Relaxed surfaces of GaAsO4 (P21/c)

Miller indices refer to the conventional cell with roughly a = 5.8 Å, b = 4.5 Å, c = 5.3 Å, beta = 123.1°. A slab's termination, or an adsorbate's site, needn't be the most stable one. Unless it was free, the lattice is the bulk crystal's, which may come from another functional.

A (001) slab (6 As, 6 Ga and 24 O atoms), relaxed in r2SCAN:
36
Lattice="4.4492 0 0 0 5.7954 0 0 0 26.6887" pbc="T T F"
O 1.704 5.584 6.834
O 1.418 2.942 6.917
Ga 2.095 1.39 7.8
As 2.087 4.245 7.849
O 3.171 2.965 8.528
O 3.235 5.713 8.636
O 0.803 1.326 9.201
O 0.978 4.385 9.242
Ga 4.412 2.87 10.026
As 4.388 5.784 10.025
O 3.467 1.359 10.861
O 3.63 4.408 10.872
O 1.232 0.046 11.413
O 1.406 2.772 11.389
As 2.179 1.415 12.242
Ga 2.186 4.315 12.236
O 2.971 0.06 13.084
O 3.131 2.785 13.072
O 0.906 1.484 13.617
O 0.746 4.209 13.604
As 4.404 2.854 14.447
Ga 4.41 5.75 14.452
O 3.63 1.497 15.3
O 3.456 4.223 15.276
O 1.242 2.911 15.828
O 1.406 5.656 15.817
Ga 2.188 1.399 16.663
As 2.163 4.281 16.664
O 3.203 5.679 17.447
O 3.028 2.943 17.487
O 1.01 4.351 18.052
O 0.947 1.304 18.161
As 4.312 0.025 18.84
Ga 4.32 2.879 18.889
O 3.642 1.327 19.772
O 3.928 4.48 19.854

A (010) slab (6 As, 6 Ga and 24 O atoms), relaxed in r2SCAN:
36
Lattice="5.2712 0 0 2.1096 4.857 0 0 0 26.9538" pbc="T T F"
O 5.115 1.62 6.927
O 3.484 3.766 6.959
Ga 0.126 0.018 7.925
As 3.907 2.387 7.892
O 3.59 0.763 8.576
O 2.124 3.091 8.78
O 4.826 3.118 9.229
O 1.04 0.813 9.415
As 1.098 2.481 10.119
Ga 2.645 0.05 10.153
O 6.305 4.084 10.908
O 2.539 1.794 11.055
O 5.17 1.795 11.433
O 3.683 4.081 11.596
Ga 5.281 0.05 12.356
As 3.718 2.478 12.367
O 3.722 0.871 13.133
O 2.249 3.162 13.291
O 4.885 3.162 13.663
O 1.086 0.871 13.821
Ga 2.646 0.05 14.598
As 1.083 2.478 14.586
O 6.318 4.081 15.358
O 2.535 1.795 15.521
O 5.175 1.794 15.899
O 3.669 4.084 16.046
Ga 5.28 0.05 16.801
As 3.733 2.481 16.835
O 3.676 0.813 17.539
O 2.19 3.118 17.725
O 4.759 3.091 18.174
O 0.954 0.763 18.377
Ga 2.762 0.018 19.028
As 1.271 2.387 19.062
O 2.479 1.62 20.027
O 6.12 3.766 19.995

A (011) slab (8 As, 8 Ga and 32 O atoms), relaxed in r2SCAN:
48
Lattice="5.7954 0 0 2.8756 6.2699 0 0 0 25.8604" pbc="T T F"
O 5.733 6.147 6.878
O 0.189 0.132 6.996
As 1.571 0.016 8.008
Ga 4.39 0.021 7.974
O 4.278 2.054 8.025
O 7.407 4.271 7.996
O 1.587 1.954 8.088
O 4.29 4.361 8.196
As 2.927 3.153 8.395
Ga 5.848 3.161 8.359
O 5.73 6.26 9.315
O 0.074 0.094 9.439
O 2.873 3.098 10.142
O 5.905 3.233 10.24
Ga 2.921 0.048 11.238
As 5.814 0.047 11.221
O 4.458 1.21 11.299
O 7.322 5.037 11.281
O 1.399 1.318 11.416
O 4.258 5.166 11.397
Ga 4.371 3.189 11.47
As 7.235 3.179 11.462
O 2.814 3.138 12.564
O 5.889 3.262 12.663
O 8.621 6.255 13.197
O 3.026 0.109 13.296
Ga 1.469 0.057 14.39
As 4.4 0.067 14.399
O 4.441 1.928 14.444
O 4.457 4.35 14.463
O 1.382 2.036 14.562
Ga 2.919 3.199 14.622
As 5.821 3.2 14.64
O 7.189 4.479 14.579
O 5.73 0.013 15.62
O 2.967 0.148 15.718
O 5.766 3.152 16.421
O 2.985 3.256 16.545
As 2.913 0.094 17.466
Ga 5.787 0.086 17.501
O 4.425 5.156 17.665
O 1.561 1.193 17.835
O 4.252 1.293 17.773
As 4.269 3.231 17.853
Ga 7.245 3.225 17.886
O 7.104 5.245 17.865
O 5.651 3.114 18.865
O 2.983 3.369 18.983

A (10-2) slab (8 As, 8 Ga and 32 O atoms), relaxed in r2SCAN:
48
Lattice="4.4492 0 0 0 9.7709 0 0 0 24.421" pbc="T T F"
O 0.401 8.652 6.715
O 3.452 5.905 6.843
As 4.284 7.211 7.408
O 0.784 1.768 8.058
O 3.115 3.293 8.106
Ga 0.124 0.064 8.276
O 1.204 6.597 8.304
Ga 2.279 4.846 8.402
O 3.325 8.144 8.511
As 4.259 2.628 9.234
O 0.735 4.218 9.336
O 3.461 1.007 9.548
O 1.298 9.028 9.521
O 3.022 5.94 9.742
As 2.149 7.491 9.804
O 1.181 2.028 10.782
O 3.41 3.462 10.828
Ga 2.158 0.35 10.871
Ga 4.416 5.117 10.913
O 0.898 6.88 10.932
O 3.099 8.347 11.042
As 2.149 2.855 12.04
O 1.376 4.466 12.05
O 0.752 9.32 12.118
O 2.976 1.302 12.303
O 3.6 6.156 12.371
As 4.373 7.767 12.381
O 0.874 2.275 13.379
O 3.122 3.742 13.489
Ga 2.192 5.505 13.508
Ga 4.383 0.501 13.551
O 1.185 7.161 13.593
O 3.406 8.594 13.639
As 4.373 3.131 14.617
O 0.798 4.682 14.679
O 3.523 1.594 14.9
O 1.236 9.615 14.873
O 2.959 6.404 15.085
As 2.035 7.994 15.187
O 1.101 2.478 15.91
Ga 0.055 5.776 16.019
Ga 2.349 0.787 16.145
O 3.428 4.025 16.117
O 0.89 7.329 16.315
O 3.009 8.854 16.363
As 2.06 3.411 17.013
O 1.228 4.717 17.578
O 2.626 1.97 17.706
